Relaxed point defects in LiCu3HfTe4 (P-43m)

Each is one defect in a periodic cell, named by the atoms that it adds and removes. Nearby atoms may have rearranged, and its site needn't be the most stable one. Unless it was free, the lattice is the bulk crystal's, which may come from another functional.

One interstitial H atom (Cu18HHf6Li6Te24, charge +1), loosely relaxed in r2SCAN:
55
Lattice="-6.1623 -6.1623 6.1623 -6.1623 6.1623 6.1623 -6.1623 0 -12.3246" pbc="T T T"
Cu -6.211 -0.081 -9.145
Te -10.764 -1.578 -7.713
Te -7.728 1.53 -7.681
Hf -12.31 -0.009 -6.17
Cu -9.238 -0.044 -6.151
Hf -6.12 -0.002 -6.152
Cu -12.267 3.064 -6.169
Te -10.641 -4.523 -4.747
Te -7.668 -1.547 -4.611
Te -10.746 1.529 -4.612
Te -13.812 4.636 -4.618
H -11.276 -5.077 -3.151
Cu -12.315 -0.02 -3.096
Cu -6.116 -0.001 -3.08
Li -9.203 3.055 -3.093
Li -9.126 -3.003 -3.013
Te -10.769 -1.557 -1.57
Te -4.574 -1.559 -1.555
Te -13.86 1.535 -1.559
Te -7.684 1.532 -1.563
Te -10.738 4.57 -1.53
Cu -12.294 -3.095 -0.01
Cu -6.145 -3.093 -0.016
Cu -15.346 -0.068 -0.038
Hf -12.297 -0.013 -0.009
Cu -9.217 -0.015 -0.015
Hf -6.142 -0.023 -0.006
Cu -3.068 0.01 -0.003
Cu -12.312 3.056 0.009
Cu -6.139 3.068 -0.011
Te -10.735 -4.621 1.54
Te -13.844 -1.572 1.542
Te -7.697 -1.566 1.541
Te -10.744 1.525 1.537
Te -4.594 1.531 1.549
Te -7.692 4.594 1.547
Li -3.053 3.05 3.048
Li -9.229 -3.075 3.065
Cu -12.288 -0.019 3.071
Cu -6.152 -0.016 3.073
Li -9.229 3.063 3.069
Te -7.698 -4.631 4.586
Te -10.745 -1.562 4.601
Te -13.851 1.515 4.59
Te -7.682 1.554 4.607
Cu -6.195 -3.071 6.14
Cu -9.227 0.002 6.141
Cu -15.375 -0.011 6.162
Hf -12.3 -0.023 6.155
Te -7.712 -1.554 7.699
Te -10.752 1.541 7.695
Cu -12.303 -0.009 9.215
Li -9.225 3.075 9.211
Te -10.748 -1.56 10.741
Hf -12.298 -0.012 12.256

One interstitial H atom (Cu18HHf6Li6Te24, atomic moments summing to 0.7 μB), loosely relaxed in r2SCAN:
55
Lattice="-6.1623 -6.1623 6.1623 -6.1623 6.1623 6.1623 -6.1623 0 -12.3246" pbc="T T T"
Cu -6.161 0.002 -9.294
Te -7.787 1.493 -7.784
Hf -12.292 -6.134 -6.155
Hf -6.245 -0.051 -6.224
Cu -9.299 -0.01 -6.18
Cu -12.274 -3.064 -6.111
Te -10.826 1.559 -4.656
Te -10.737 -4.589 -4.574
Te -7.795 -1.612 -4.646
Cu -6.197 0.044 -3.213
Cu -12.379 0.007 -3.141
Li -9.241 3.004 -3.07
Li -8.102 -1.917 -1.893
Te -4.242 -1.063 -1.875
Te -10.858 -1.608 -1.674
Te -13.942 1.525 -1.604
Te -10.856 4.538 -1.591
Te -7.743 1.407 -1.531
H -6.433 -1.989 -0.914
Cu -12.413 -3.1 -0.126
Hf -6.155 -0.253 -0.084
Hf -12.396 -0.057 -0.076
Cu -9.337 -0.098 -0.022
Cu -15.46 0.012 -0.016
Cu -2.993 0.147 0.015
Cu -12.405 3.034 -0.036
Cu -6.211 3 -0.02
Cu -9.335 6.053 -0.035
Cu -6.604 -3.256 0.062
Te -10.849 -4.586 1.392
Te -13.946 -1.61 1.478
Te -1.568 -1.528 1.517
Te -10.86 1.483 1.497
Te -4.712 1.469 1.505
Te -7.759 4.537 1.517
Te -7.872 -1.493 1.676
Cu -12.395 -0.087 3.021
Li -3.166 3.033 3.011
Li -9.34 -3.216 3.072
Cu -6.227 -0.007 3.076
Li -9.371 3.016 3.054
Te -14.074 1.391 4.486
Te -7.632 -4.53 4.604
Te -10.842 -1.606 4.573
Te -4.647 -1.546 4.59
Te -7.769 1.559 4.588
Hf -12.437 -0.066 6.086
Cu -9.323 -0.005 6.097
Hf -6.222 -0.004 6.131
Cu -6.203 3.099 6.109
Te -10.929 1.583 7.594
Te -7.785 -1.543 7.677
Cu -12.377 -0.011 9.192
Li -9.314 3.06 9.157
Te -10.811 -1.534 10.718
